Relaxed surfaces of Co3Ni8 (C2/m)

Miller indices refer to the conventional cell with roughly a = 7.9 Å, b = 3.5 Å, c = 8.9 Å, beta = 105.0°. A slab's termination, or an adsorbate's site, needn't be the most stable one. Unless it was free, the lattice is the bulk crystal's, which may come from another functional.

A (113) slab (12 Co and 32 Ni atoms, net moment 43.4 μB), relaxed in RPBE:
44
Lattice="4.3713 0 0 -2.1666 13.7508 0 0 0 20.2091" pbc="T T F"
Ni -0.088 2.513 7.048
Ni 2.136 11.248 7.049
Ni 2.106 1.268 7.065
Ni 2.114 3.759 7.054
Co -0.083 5.014 7.074
Ni 2.125 6.263 7.052
Co -0.078 7.507 7.065
Ni 2.137 8.753 7.052
Co -0.056 10.005 7.082
Ni -0.057 12.5 7.066
Ni 2.134 13.749 7.066
Co 2.864 5.006 9.049
Co 2.888 7.503 9.049
Ni 2.848 0.01 9.085
Ni 0.676 1.27 9.108
Co 2.851 2.511 9.056
Ni 0.68 3.759 9.096
Ni 0.687 6.242 9.071
Ni 0.693 8.738 9.062
Ni -1.486 10.005 9.075
Ni 0.701 11.251 9.073
Ni -1.496 12.516 9.097
Ni 3.611 1.267 11.138
Ni 3.618 3.75 11.113
Ni -0.749 6.239 11.102
Ni 1.451 7.499 11.124
Ni -0.744 8.744 11.112
Ni 1.431 10.009 11.137
Ni -0.753 11.255 11.134
Ni 1.439 12.522 11.147
Co 1.411 0.006 11.16
Co 1.434 2.503 11.16
Co 1.447 4.998 11.153
Co 0.005 0.002 13.144
Co 0.01 2.495 13.135
Ni 2.192 6.241 13.144
Ni -0.003 7.511 13.144
Ni 2.189 8.76 13.143
Co 2.187 11.255 13.127
Ni 2.173 1.246 13.157
Ni 2.185 3.75 13.155
Ni 0.015 4.996 13.161
Ni -0.004 10.012 13.16
Ni -0.006 12.507 13.157

A (113) slab with H added as an adsorbate (24 Co, 1 H and 64 Ni atoms, net moment 86.6 μB), relaxed in RPBE with the first 44 atoms held:
89
Lattice="8.7427 0 0 -2.1666 13.7508 0 0 0 20.2091" pbc="T T F"
Ni 2.106 1.268 5.815
Ni 6.477 1.268 5.815
Ni -0.088 2.513 5.798
Ni 4.283 2.513 5.798
Ni 2.114 3.759 5.804
Ni 6.485 3.759 5.804
Co -0.083 5.014 5.824
Co 4.288 5.014 5.824
Ni 2.125 6.263 5.802
Ni 6.496 6.263 5.802
Co -0.078 7.507 5.815
Co 4.293 7.507 5.815
Ni 2.137 8.753 5.802
Ni 6.509 8.753 5.802
Co -0.056 10.005 5.832
Co 4.315 10.005 5.832
Ni 2.136 11.248 5.799
Ni 6.507 11.248 5.799
Ni -0.057 12.5 5.816
Ni 4.314 12.5 5.816
Ni 2.134 13.749 5.816
Ni 6.506 13.749 5.816
Ni 2.848 0.01 7.835
Ni 7.219 0.01 7.835
Co 2.851 2.511 7.806
Co 7.223 2.511 7.806
Ni 0.68 3.759 7.846
Ni 5.051 3.759 7.846
Co 2.864 5.006 7.799
Co 7.235 5.006 7.799
Ni 0.687 6.242 7.821
Ni 5.058 6.242 7.821
Co 2.888 7.503 7.799
Co 7.259 7.503 7.799
Ni 0.693 8.738 7.812
Ni 5.064 8.738 7.812
Ni -1.486 10.005 7.825
Ni 2.885 10.005 7.825
Ni 0.701 11.251 7.823
Ni 5.072 11.251 7.823
Ni -1.496 12.516 7.847
Ni 2.876 12.516 7.847
Ni 0.676 1.27 7.858
Ni 5.047 1.27 7.858
Co 1.408 0.001 9.911
Co 5.78 0.001 9.909
Ni 3.61 1.264 9.888
Ni 7.98 1.263 9.888
Co 1.432 2.498 9.911
Co 5.803 2.499 9.911
Ni 3.616 3.746 9.863
Ni 7.987 3.746 9.863
Co 1.444 4.994 9.902
Co 5.817 4.994 9.903
Ni -0.747 6.24 9.856
Ni 3.619 6.236 9.85
Ni 1.449 7.496 9.87
Ni 5.82 7.494 9.874
Ni -0.746 8.739 9.86
Ni 3.619 8.74 9.868
Ni 1.43 10.007 9.883
Ni 5.801 10.006 9.886
Ni -0.752 11.245 9.889
Ni 3.616 11.251 9.882
Ni 1.435 12.519 9.896
Ni 5.81 12.518 9.896
Co 4.374 0 11.894
Ni 2.171 1.241 11.909
Ni 6.543 1.242 11.908
Co 0.008 2.487 11.887
Co 4.38 2.49 11.888
Ni 2.182 3.741 11.906
Ni 6.554 3.744 11.907
Ni 0.012 4.987 11.909
Ni 4.384 4.988 11.912
Ni 2.197 6.222 11.89
Ni 6.559 6.234 11.893
Ni -0.011 7.494 11.922
Ni 4.365 7.502 11.891
Ni 2.19 8.756 11.923
Ni 6.54 8.755 11.888
Ni -0.009 10.013 11.939
Ni 4.363 10.011 11.907
Co 2.193 11.267 11.875
Co 6.555 11.252 11.875
Ni -0.008 12.503 11.906
Ni 4.366 12.505 11.907
Co -2.163 13.748 11.896
H 0.73 8.745 12.837

A (113) slab with H added as an adsorbate (24 Co, 1 H and 64 Ni atoms, net moment 86.7 μB), relaxed in RPBE with the first 44 atoms held:
89
Lattice="8.7427 0 0 -2.1666 13.7508 0 0 0 20.2091" pbc="T T F"
Ni 2.106 1.268 5.815
Ni 6.477 1.268 5.815
Ni -0.088 2.513 5.798
Ni 4.283 2.513 5.798
Ni 2.114 3.759 5.804
Ni 6.485 3.759 5.804
Co -0.083 5.014 5.824
Co 4.288 5.014 5.824
Ni 2.125 6.263 5.802
Ni 6.496 6.263 5.802
Co -0.078 7.507 5.815
Co 4.293 7.507 5.815
Ni 2.137 8.753 5.802
Ni 6.509 8.753 5.802
Co -0.056 10.005 5.832
Co 4.315 10.005 5.832
Ni 2.136 11.248 5.799
Ni 6.507 11.248 5.799
Ni -0.057 12.5 5.816
Ni 4.314 12.5 5.816
Ni 2.134 13.749 5.816
Ni 6.506 13.749 5.816
Ni 2.848 0.01 7.835
Ni 7.219 0.01 7.835
Co 2.851 2.511 7.806
Co 7.223 2.511 7.806
Ni 0.68 3.759 7.846
Ni 5.051 3.759 7.846
Co 2.864 5.006 7.799
Co 7.235 5.006 7.799
Ni 0.687 6.242 7.821
Ni 5.058 6.242 7.821
Co 2.888 7.503 7.799
Co 7.259 7.503 7.799
Ni 0.693 8.738 7.812
Ni 5.064 8.738 7.812
Ni -1.486 10.005 7.825
Ni 2.885 10.005 7.825
Ni 0.701 11.251 7.823
Ni 5.072 11.251 7.823
Ni -1.496 12.516 7.847
Ni 2.876 12.516 7.847
Ni 0.676 1.27 7.858
Ni 5.047 1.27 7.858
Co 1.406 -0.001 9.91
Co 5.779 0.001 9.909
Ni 3.608 1.261 9.888
Ni 7.979 1.262 9.888
Co 1.43 2.498 9.911
Co 5.801 2.498 9.911
Ni 3.615 3.744 9.863
Ni 7.985 3.743 9.862
Co 1.443 4.992 9.903
Co 5.814 4.994 9.904
Ni -0.753 6.233 9.85
Ni 3.62 6.233 9.85
Ni 1.447 7.494 9.872
Ni 5.822 7.5 9.881
Ni -0.748 8.738 9.859
Ni 3.624 8.739 9.86
Ni 1.419 10.003 9.892
Ni 5.799 10.005 9.885
Ni 3.615 11.25 9.883
Ni -0.758 11.25 9.882
Ni 1.435 12.517 9.895
Ni 5.809 12.514 9.9
Ni 2.169 1.242 11.908
Ni 6.541 1.239 11.909
Co 0.006 2.488 11.887
Co 4.378 2.488 11.887
Ni 2.181 3.743 11.906
Ni 6.552 3.741 11.906
Ni 0.01 4.985 11.912
Ni 4.382 4.988 11.913
Ni 2.19 6.231 11.894
Ni 6.56 6.231 11.891
Ni 0.004 7.487 11.888
Ni 4.362 7.5 11.891
Ni 2.185 8.749 11.889
Ni 6.547 8.745 11.921
Ni 0.003 10.007 11.941
Ni 4.349 10.006 11.906
Co 2.186 11.252 11.875
Co 6.549 11.261 11.898
Ni -0.003 12.511 11.903
Ni 4.361 12.501 11.905
Co -2.165 13.749 11.894
Co 2.207 13.749 11.894
H -1.431 9.95 12.857

A (113) slab with H added as an adsorbate (24 Co, 1 H and 64 Ni atoms, net moment 86.7 μB), relaxed in RPBE with the first 44 atoms held:
89
Lattice="8.7427 0 0 -2.1666 13.7508 0 0 0 20.2091" pbc="T T F"
Ni 2.106 1.268 5.815
Ni 6.477 1.268 5.815
Ni -0.088 2.513 5.798
Ni 4.283 2.513 5.798
Ni 2.114 3.759 5.804
Ni 6.485 3.759 5.804
Co -0.083 5.014 5.824
Co 4.288 5.014 5.824
Ni 2.125 6.263 5.802
Ni 6.496 6.263 5.802
Co -0.078 7.507 5.815
Co 4.293 7.507 5.815
Ni 2.137 8.753 5.802
Ni 6.509 8.753 5.802
Co -0.056 10.005 5.832
Co 4.315 10.005 5.832
Ni 2.136 11.248 5.799
Ni 6.507 11.248 5.799
Ni -0.057 12.5 5.816
Ni 4.314 12.5 5.816
Ni 2.134 13.749 5.816
Ni 6.506 13.749 5.816
Ni 2.848 0.01 7.835
Ni 7.219 0.01 7.835
Co 2.851 2.511 7.806
Co 7.223 2.511 7.806
Ni 0.68 3.759 7.846
Ni 5.051 3.759 7.846
Co 2.864 5.006 7.799
Co 7.235 5.006 7.799
Ni 0.687 6.242 7.821
Ni 5.058 6.242 7.821
Co 2.888 7.503 7.799
Co 7.259 7.503 7.799
Ni 0.693 8.738 7.812
Ni 5.064 8.738 7.812
Ni -1.486 10.005 7.825
Ni 2.885 10.005 7.825
Ni 0.701 11.251 7.823
Ni 5.072 11.251 7.823
Ni -1.496 12.516 7.847
Ni 2.876 12.516 7.847
Ni 0.676 1.27 7.858
Ni 5.047 1.27 7.858
Ni 3.619 6.235 9.85
Co 1.408 -0.001 9.911
Ni 3.608 1.262 9.888
Ni 7.979 1.262 9.887
Co 1.43 2.498 9.911
Co 5.801 2.497 9.911
Ni 3.614 3.745 9.863
Ni 7.986 3.744 9.863
Co 1.443 4.994 9.903
Co 5.814 4.992 9.903
Ni -0.751 6.235 9.851
Ni 1.451 7.498 9.877
Ni 5.821 7.494 9.873
Ni -0.743 8.743 9.865
Ni 3.622 8.739 9.864
Ni 1.43 10.006 9.877
Ni 5.8 10.004 9.885
Ni -0.754 11.249 9.885
Ni 3.614 11.249 9.883
Ni 1.436 12.515 9.898
Ni 5.809 12.517 9.896
Co 3.611 13.749 9.91
Ni 2.17 1.242 11.909
Ni 6.54 1.24 11.908
Co 0.006 2.486 11.887
Co 4.377 2.49 11.887
Ni 2.18 3.743 11.906
Ni 6.551 3.743 11.906
Ni 0.011 4.985 11.912
Ni 4.381 4.988 11.912
Ni 2.191 6.233 11.89
Ni 6.557 6.232 11.894
Ni -0.016 7.484 11.891
Ni 4.364 7.502 11.889
Ni 2.184 8.753 11.925
Ni 6.558 8.752 11.889
Ni -0.007 10.004 11.946
Ni 4.383 10.008 11.907
Co 6.558 11.249 11.873
Co 2.192 11.258 11.902
Ni -0.016 12.512 11.906
Ni 4.362 12.502 11.904
Co 2.207 13.745 11.892
Co 6.575 13.748 11.895
H 1.429 9.967 12.863

A (113) slab with N added as an adsorbate (24 Co, 1 N and 64 Ni atoms, net moment 84.7 μB), relaxed in RPBE with the first 44 atoms held:
89
Lattice="8.7427 0 0 -2.1666 13.7508 0 0 0 20.2091" pbc="T T F"
Ni 2.106 1.268 5.815
Ni 6.477 1.268 5.815
Ni -0.088 2.513 5.798
Ni 4.283 2.513 5.798
Ni 2.114 3.759 5.804
Ni 6.485 3.759 5.804
Co -0.083 5.014 5.824
Co 4.288 5.014 5.824
Ni 2.125 6.263 5.802
Ni 6.496 6.263 5.802
Co -0.078 7.507 5.815
Co 4.293 7.507 5.815
Ni 2.137 8.753 5.802
Ni 6.509 8.753 5.802
Co -0.056 10.005 5.832
Co 4.315 10.005 5.832
Ni 2.136 11.248 5.799
Ni 6.507 11.248 5.799
Ni -0.057 12.5 5.816
Ni 4.314 12.5 5.816
Ni 2.134 13.749 5.816
Ni 6.506 13.749 5.816
Ni 2.848 0.01 7.835
Ni 7.219 0.01 7.835
Co 2.851 2.511 7.806
Co 7.223 2.511 7.806
Ni 0.68 3.759 7.846
Ni 5.051 3.759 7.846
Co 2.864 5.006 7.799
Co 7.235 5.006 7.799
Ni 0.687 6.242 7.821
Ni 5.058 6.242 7.821
Co 2.888 7.503 7.799
Co 7.259 7.503 7.799
Ni 0.693 8.738 7.812
Ni 5.064 8.738 7.812
Ni -1.486 10.005 7.825
Ni 2.885 10.005 7.825
Ni 0.701 11.251 7.823
Ni 5.072 11.251 7.823
Ni -1.496 12.516 7.847
Ni 2.876 12.516 7.847
Ni 0.676 1.27 7.858
Ni 5.047 1.27 7.858
Ni -0.755 6.231 9.849
Ni 3.618 6.235 9.848
Co 1.424 -0.001 9.917
Ni 3.61 1.255 9.897
Ni 7.981 1.264 9.887
Co 1.428 2.503 9.906
Co 5.801 2.495 9.911
Ni 3.613 3.745 9.863
Ni 7.983 3.746 9.86
Co 1.441 4.997 9.9
Co 5.811 4.991 9.903
Ni 1.446 7.496 9.873
Ni 5.816 7.49 9.871
Ni -0.75 8.733 9.854
Ni 3.621 8.742 9.86
Ni 1.427 10.014 9.891
Ni 5.802 10.002 9.885
Ni -0.743 11.257 9.895
Ni 3.613 11.254 9.886
Ni 1.444 12.519 9.861
Ni 5.815 12.517 9.889
Co 3.611 13.745 9.909
Co 0.001 0.006 11.88
Ni 2.147 1.287 11.899
Ni 6.55 1.251 11.905
Co 0 2.496 11.884
Co 4.378 2.512 11.888
Ni 2.178 3.757 11.903
Ni 6.551 3.752 11.906
Ni 0.008 4.989 11.911
Ni 4.38 5.002 11.911
Ni 2.186 6.231 11.893
Ni 6.557 6.234 11.894
Ni -0.009 7.489 11.891
Ni 4.363 7.502 11.893
Ni 2.186 8.734 11.896
Ni 6.551 8.743 11.89
Ni -0.032 9.954 11.894
Ni 4.372 9.995 11.909
Co 2.214 11.196 11.94
Co 6.551 11.238 11.868
Ni 4.414 12.505 11.89
Co 4.391 0.066 11.953
Ni -0.025 12.489 12.007
N 1.55 12.498 12.893

A (113) slab with N added as an adsorbate (24 Co, 1 N and 64 Ni atoms, net moment 84.7 μB), relaxed in RPBE with the first 44 atoms held:
89
Lattice="8.7427 0 0 -2.1666 13.7508 0 0 0 20.2091" pbc="T T F"
Ni 2.106 1.268 5.815
Ni 6.477 1.268 5.815
Ni -0.088 2.513 5.798
Ni 4.283 2.513 5.798
Ni 2.114 3.759 5.804
Ni 6.485 3.759 5.804
Co -0.083 5.014 5.824
Co 4.288 5.014 5.824
Ni 2.125 6.263 5.802
Ni 6.496 6.263 5.802
Co -0.078 7.507 5.815
Co 4.293 7.507 5.815
Ni 2.137 8.753 5.802
Ni 6.509 8.753 5.802
Co -0.056 10.005 5.832
Co 4.315 10.005 5.832
Ni 2.136 11.248 5.799
Ni 6.507 11.248 5.799
Ni -0.057 12.5 5.816
Ni 4.314 12.5 5.816
Ni 2.134 13.749 5.816
Ni 6.506 13.749 5.816
Ni 2.848 0.01 7.835
Ni 7.219 0.01 7.835
Co 2.851 2.511 7.806
Co 7.223 2.511 7.806
Ni 0.68 3.759 7.846
Ni 5.051 3.759 7.846
Co 2.864 5.006 7.799
Co 7.235 5.006 7.799
Ni 0.687 6.242 7.821
Ni 5.058 6.242 7.821
Co 2.888 7.503 7.799
Co 7.259 7.503 7.799
Ni 0.693 8.738 7.812
Ni 5.064 8.738 7.812
Ni -1.486 10.005 7.825
Ni 2.885 10.005 7.825
Ni 0.701 11.251 7.823
Ni 5.072 11.251 7.823
Ni -1.496 12.516 7.847
Ni 2.876 12.516 7.847
Ni 0.676 1.27 7.858
Ni 5.047 1.27 7.858
Ni -0.748 6.232 9.848
Ni 3.615 6.234 9.847
Co 1.408 0.002 9.908
Co 5.775 0 9.908
Ni 3.609 1.263 9.889
Ni 7.98 1.262 9.885
Co 1.43 2.499 9.91
Co 5.802 2.499 9.91
Ni 3.614 3.742 9.861
Ni 7.987 3.744 9.861
Co 1.445 4.993 9.902
Co 5.815 4.991 9.9
Ni 1.451 7.503 9.885
Ni 5.821 7.495 9.869
Ni -0.744 8.736 9.858
Ni 3.622 8.739 9.866
Ni 1.432 10.009 9.884
Ni 5.79 10.005 9.898
Ni -0.751 11.252 9.876
Ni 3.61 11.254 9.879
Ni 1.435 12.52 9.886
Ni 5.807 12.517 9.893
Co 0.009 0.002 11.889
Ni 2.174 1.238 11.907
Ni 6.544 1.248 11.906
Co 0.011 2.486 11.887
Co 4.381 2.484 11.887
Ni 2.185 3.735 11.905
Ni 6.556 3.739 11.905
Ni 0.014 4.982 11.91
Ni 4.386 4.972 11.911
Ni 2.193 6.22 11.889
Ni 6.57 6.223 11.891
Ni 4.4 7.437 11.883
Ni -0.01 7.488 11.889
Ni 6.553 8.742 11.885
Ni -0.057 10.002 11.895
Co 6.565 11.256 11.868
Ni -0.004 12.501 11.899
Ni 4.397 12.539 11.899
Co 2.207 13.747 11.887
Ni 2.177 8.719 12.013
Ni 4.397 9.99 12.022
Co 2.17 11.271 11.975
N 2.884 10.049 12.969
